Relaxed structures: P42/mnm MgF2(100) on I4/mmm SrO2(001)

5 cells of MgF2(100) on 6 of SrO2(001), with [012] along [120]; the film is strained by +4.4% and +3.3% in the plane and −4.0% along its normal. The learned potential PET-MAD placed the film on the substrate, for up to three pairs of terminations. DFT then relaxed up to 6 Å on each side of the interface, with the rest of the substrate held and the rest of the film rigid, and the same atoms of each slab alone.

The strained slab of P42/mnm MgF2(100) alone (80 F and 40 Mg atoms), relaxed in r2SCAN+rVV10:
120
Lattice="3.5317 7.0633 0 -7.0633 7.0633 0 0 0 30.72" pbc="T T F"
F -2.99 4.56 6.639
F -0.164 5.973 6.639
F 2.661 7.385 6.64
F -5.109 8.798 6.64
F -2.284 10.211 6.639
Mg 0.289 1.534 7.58
Mg -1.83 5.772 7.58
Mg 0.995 7.185 7.58
Mg -3.949 10.01 7.58
Mg -1.124 11.423 7.58
F -1.605 1.791 8.437
F 1.22 3.204 8.437
F -3.724 6.029 8.438
F -0.899 7.442 8.438
F -3.018 11.68 8.438
F -1.217 4.547 8.958
F 1.608 5.96 8.958
F -6.162 7.373 8.959
F -3.336 8.786 8.959
F -0.511 10.198 8.958
Mg -2.217 3.016 9.834
Mg 0.608 4.428 9.834
Mg -4.336 7.254 9.834
Mg -1.511 8.666 9.834
Mg -3.63 12.904 9.834
F -0.397 2.906 10.722
F -5.341 5.732 10.722
F -2.516 7.144 10.722
F 0.31 8.557 10.721
F -4.635 11.383 10.722
F -2.87 4.322 11.167
F -0.045 5.735 11.167
F 2.781 7.147 11.167
F -4.989 8.56 11.167
F -2.163 9.973 11.167
Mg 0.256 1.603 12.058
Mg -1.863 5.841 12.058
Mg 0.962 7.254 12.058
Mg -3.982 10.079 12.058
Mg -1.157 11.492 12.058
F -1.565 1.709 12.937
F 1.261 3.122 12.937
F -3.684 5.947 12.937
F -0.858 7.36 12.937
F -2.977 11.598 12.937
F -1.212 4.535 13.38
F 1.614 5.947 13.38
F -6.156 7.36 13.38
F -3.331 8.773 13.38
F -0.505 10.185 13.38
Mg -2.217 3.016 14.259
Mg 0.609 4.428 14.259
Mg -4.336 7.254 14.259
Mg -1.51 8.666 14.259
Mg -3.629 12.904 14.259
F -0.397 2.911 15.14
F -5.341 5.736 15.14
F -2.516 7.149 15.14
F 0.31 8.562 15.14
F -4.635 11.387 15.14
F -2.867 4.323 15.58
F -0.042 5.736 15.58
F 2.783 7.148 15.58
F -4.986 8.561 15.58
F -2.161 9.974 15.58
Mg 0.256 1.603 16.46
Mg -1.863 5.841 16.46
Mg 0.962 7.254 16.46
Mg -3.982 10.079 16.46
Mg -1.157 11.492 16.46
F -1.565 1.709 17.339
F 1.261 3.122 17.339
F -3.684 5.947 17.339
F -0.858 7.36 17.339
F -2.977 11.598 17.339
F -1.212 4.535 17.782
F 1.614 5.947 17.782
F -6.156 7.36 17.782
F -3.331 8.773 17.782
F -0.505 10.185 17.782
Mg -2.217 3.016 18.662
Mg 0.609 4.428 18.662
Mg -4.336 7.254 18.662
Mg -1.51 8.666 18.662
Mg -3.629 12.904 18.662
F -0.399 2.912 19.557
F -5.343 5.737 19.557
F -2.518 7.15 19.557
F 0.308 8.562 19.557
F -4.637 11.388 19.557
F -2.868 4.316 19.998
F -0.043 5.729 19.998
F 2.782 7.141 19.998
F -4.987 8.554 19.998
F -2.162 9.967 19.998
Mg 0.255 1.598 20.883
Mg -1.864 5.836 20.883
Mg 0.961 7.249 20.883
Mg -3.983 10.074 20.883
Mg -1.158 11.487 20.883
F -1.572 1.719 21.771
F 1.254 3.132 21.771
F -3.691 5.957 21.771
F -0.865 7.37 21.771
F -2.984 11.608 21.771
F -1.248 4.611 22.284
F 1.577 6.024 22.284
F -6.193 7.436 22.284
F -3.367 8.849 22.284
F -0.542 10.261 22.284
Mg -2.186 2.946 23.146
Mg 0.64 4.359 23.146
Mg -4.305 7.184 23.146
Mg -1.479 8.597 23.146
Mg -3.598 12.835 23.146
F -0.527 3.161 24.106
F -5.472 5.986 24.106
F -2.647 7.399 24.106
F 0.179 8.811 24.106
F -4.766 11.637 24.106
